Relaxed structures from a DFT study of the aqueous cleavage of the Si-Ge bond of SiH2(GeH3)-GeH3 (a cluster model of SiGe) by HF2⁻ with NH4⁺; 3 further explicit waters, its parts already together

They can include metastable forms and fragments. Learned potentials proposed many of the starting structures.

The reactants' complex (2 F, 2 Ge, 19 H, 1 N, 3 O and 1 Si atoms, singlet), relaxed in B3LYP-D4 in a continuum of water:
28
pbc="F F F"
Ge -0.89 2.332 -1.071
Si 1.19 1.408 -0.343
Ge 2.309 0.365 -2.18
F 0.97 -1.934 2.606
F -0.862 -0.583 2.932
N -0.959 -1.762 -1.224
O -0.663 2.108 3.026
O -2.46 -0.57 0.812
O 1.391 -2.651 0.035
H -1.794 2.72 0.121
H -0.66 3.594 -1.929
H -1.657 1.305 -1.929
H 0.936 0.394 0.71
H 2.046 2.476 0.239
H 3.443 -0.564 -1.692
H 2.919 1.418 -3.129
H 1.313 -0.489 -2.992
H -2.676 0.359 0.642
H 0.12 -1.298 2.759
H -0.058 -2.091 -0.796
H -1.475 -2.565 -1.596
H -0.756 -1.113 -1.992
H -0.716 1.126 2.983
H -1.058 2.408 2.193
H -1.882 -0.557 1.615
H -1.538 -1.278 -0.492
H 2.182 -2.187 -0.281
H 1.287 -2.37 0.973

The products' complex (2 F, 2 Ge, 19 H, 1 N, 3 O and 1 Si atoms, singlet), relaxed in B3LYP-D4 in a continuum of water:
28
pbc="F F F"
Ge -2.644 -0.859 0.869
Si -1.25 1.015 1.417
Ge 3.396 1.015 0.638
F -2.236 2.035 0.288
F -0.264 0.037 2.558
N 0.532 0.247 -2.157
O 1.138 -2.057 1.662
O 0.327 -2.261 -0.939
O -1.951 1.563 -2.329
H -4.11 -0.625 1.32
H -2.718 -1.097 -0.661
H -2.202 -2.201 1.501
H -1.617 1.927 2.529
H -0.04 1.298 0.606
H 2.66 1.987 -0.302
H 2.794 1.111 2.05
H 4.889 1.385 0.685
H 0.599 -2.205 0.013
H 0.954 0.123 -3.083
H 0.435 -0.689 -1.687
H -0.406 0.706 -2.255
H 1.141 0.848 -1.593
H 0.651 -1.281 2.027
H 3.241 -0.42 0.107
H -0.6 -2.545 -0.918
H 2.063 -1.771 1.623
H -2.123 1.756 -1.377
H -2.659 0.956 -2.592

An intermediate (2 F, 2 Ge, 19 H, 1 N, 3 O and 1 Si atoms, singlet), relaxed in B3LYP-D4 in a continuum of water:
28
pbc="F F F"
Ge 2.639 0.119 1.602
Si 1.744 -0.69 -0.636
Ge 0.855 -2.674 0.369
F 1.055 -1.181 -2.291
F -1.684 1.706 -2.674
N -0.83 2.798 -0.296
O -1.503 -0.631 -2.416
O -1.118 0.787 1.695
O -2.413 -1.034 0.057
H 1.52 0.438 2.667
H 3.422 1.481 1.581
H 3.597 -0.79 2.448
H 0.943 0.559 -0.731
H 3.108 -0.725 -1.226
H -0.114 -3.499 -0.516
H 0.103 -2.361 1.684
H 2.014 -3.626 0.762
H -1.596 0.617 -2.567
H -1.164 2.409 -1.207
H 0.163 3.042 -0.376
H -1.363 3.642 -0.062
H -0.947 2.085 0.46
H -1.834 -0.831 -1.491
H -0.538 -0.871 -2.414
H -1.648 1.042 2.468
H -0.236 0.569 2.053
H -1.925 -0.446 0.68
H -2.249 -1.934 0.376

An intermediate (2 F, 2 Ge, 19 H, 1 N, 3 O and 1 Si atoms, singlet), relaxed in B3LYP-D4 in a continuum of water:
28
pbc="F F F"
Ge -0.314 1.916 -2.755
Si 0.255 1.634 -0.452
Ge -2.813 0.2 0.425
F 1.872 2.097 -0.369
F 1.18 -2.651 0.339
N -0.533 -2.101 -1.676
O 3.345 0.611 1.523
O 1.569 -1.28 2.206
O -0.666 -0.107 3.066
H -1.522 2.86 -2.907
H 0.87 2.508 -3.554
H -0.68 0.556 -3.381
H -0.359 2.57 0.512
H 0.347 0.242 0.025
H -2.888 -1.023 -0.621
H -1.803 1.035 -0.546
H -4.105 0.924 -0.181
H 1.358 -1.976 1.228
H -0.123 -1.436 -2.342
H -1.412 -1.697 -1.303
H -0.744 -2.977 -2.165
H 0.138 -2.283 -0.888
H 3.609 1.171 2.27
H 2.942 1.223 0.878
H 0.722 -0.84 2.508
H 2.21 -0.552 1.968
H -1.072 -0.585 3.806
H -1.383 -0.039 2.384

An intermediate (2 F, 2 Ge, 19 H, 1 N, 3 O and 1 Si atoms, singlet), relaxed in B3LYP-D4 in a continuum of water:
28
pbc="F F F"
Ge -1.534 1.432 2.446
Si -1.427 3.099 0.73
Ge -0.431 -2.614 0.627
F -2.283 4.318 1.598
F -0.448 1.748 -0.306
N 1.817 0.406 0.478
O -1.38 -0.337 -1.385
O 0.316 -0.735 -3.265
O 2.233 -1.606 -1.523
H -2.318 0.185 1.975
H -0.124 0.927 2.836
H -2.209 1.926 3.749
H -0.195 3.909 0.577
H -2.396 3.058 -0.39
H -1.144 -3.869 1.291
H 0.342 -2.128 1.932
H 0.806 -3.438 0.022
H 0.057 -1.435 -3.884
H 2.621 1.013 0.668
H 0.998 0.98 0.184
H 2.056 -0.28 -0.27
H 1.571 -0.107 1.332
H -1.064 0.522 -0.95
H -1.164 -1.111 -0.693
H 1.074 -1.103 -2.746
H -0.747 -0.504 -2.182
H 3.123 -1.88 -1.794
H 1.849 -2.376 -1.057
